Relaxed structures: Cmcm ScGe2(010) on Fm-3m Pd(100)

1 cell of ScGe2(010) on 2 of Pd(100), with [100] along [001]; the film is strained by +3.2% and +0.8% in the plane and −1.5% along its normal. The learned potential PET-MAD placed the film on the substrate, for up to three pairs of terminations. DFT then relaxed up to 6 Å on each side of the interface, with the rest of the substrate held and the rest of the film rigid, and the same atoms of each slab alone.

The interface (8 Ge, 12 Pd and 4 Sc atoms), relaxed in r2SCAN+rVV10:
24
Lattice="2.7557 2.7557 0 -2.7557 2.7557 0 0 0 38.4" pbc="T T F"
Pd -1.376 1.379 7.378
Pd -1.376 4.134 7.378
Pd -2.755 2.756 9.297
Pd 0.001 2.756 9.297
Pd -1.377 1.379 11.229
Pd 1.379 1.379 11.229
Pd -2.753 2.756 13.151
Pd 0.002 2.756 13.176
Pd -1.374 1.377 15.133
Pd -1.374 4.133 15.13
Pd 0.005 2.755 17.086
Pd -2.751 2.755 17.178
Ge -1.372 1.376 18.822
Ge -1.372 4.132 18.816
Sc 0.007 2.753 20.963
Ge -2.748 2.753 21.743
Ge -1.371 1.375 23.408
Sc -1.37 4.132 24.071
Ge -2.739 2.751 26.24
Ge 0.006 2.749 26.268
Sc 1.381 4.127 28.405
Ge -1.373 4.126 29.088
Ge 0.004 2.752 30.932
Sc -2.752 2.753 31.126

The strained slab of Cmcm ScGe2(010) alone (8 Ge and 4 Sc atoms), relaxed in r2SCAN+rVV10:
12
Lattice="2.7557 2.7557 0 -2.7557 2.7557 0 0 0 25.6" pbc="T T F"
Ge -1.356 1.366 6.642
Ge -1.365 4.128 6.628
Sc 0.017 2.748 8.853
Ge -2.738 2.747 9.458
Ge -1.361 1.368 11.174
Sc -1.36 4.125 11.837
Ge -2.729 2.744 14.006
Ge 0.016 2.742 14.034
Sc 1.391 4.12 16.172
Ge -1.363 4.119 16.854
Ge 0.014 2.746 18.699
Sc -2.742 2.746 18.892

The interface (8 Ge, 12 Pd and 4 Sc atoms), relaxed in r2SCAN+rVV10:
24
Lattice="2.7557 2.7557 0 -2.7557 2.7557 0 0 0 38.4" pbc="T T F"
Pd -1.376 1.379 7.338
Pd -1.376 4.134 7.338
Pd -2.755 2.756 9.258
Pd 0.001 2.756 9.258
Pd -1.377 1.379 11.189
Pd 1.379 1.379 11.189
Pd -2.753 2.757 13.125
Pd 0.003 2.757 13.124
Pd -1.373 1.38 15.044
Pd -1.373 4.136 15.108
Pd -2.749 2.758 17.09
Pd 0.006 2.758 17.096
Sc -1.368 1.381 18.96
Ge -1.368 4.137 19.022
Ge 0.012 2.76 21.045
Sc -2.744 2.76 21.621
Ge -1.367 1.379 23.816
Ge -1.357 4.137 23.788
Sc 0.01 2.76 25.984
Ge -2.744 2.759 26.646
Ge -1.365 1.385 28.384
Sc -1.367 4.141 28.878
Ge -2.733 2.756 31.106
Ge 0.004 2.766 31.111

The strained slab of Cmcm ScGe2(010) alone (8 Ge and 4 Sc atoms), relaxed in r2SCAN+rVV10:
12
Lattice="2.7557 2.7557 0 -2.7557 2.7557 0 0 0 25.6" pbc="T T F"
Sc -1.356 1.387 6.739
Ge -1.356 4.143 6.953
Ge 0.022 2.765 8.849
Sc -2.734 2.765 9.383
Ge -1.356 1.385 11.597
Ge -1.345 4.142 11.569
Sc 0.022 2.766 13.766
Ge -2.733 2.765 14.428
Ge -1.354 1.391 16.166
Sc -1.355 4.147 16.66
Ge -2.721 2.761 18.888
Ge 0.016 2.771 18.893
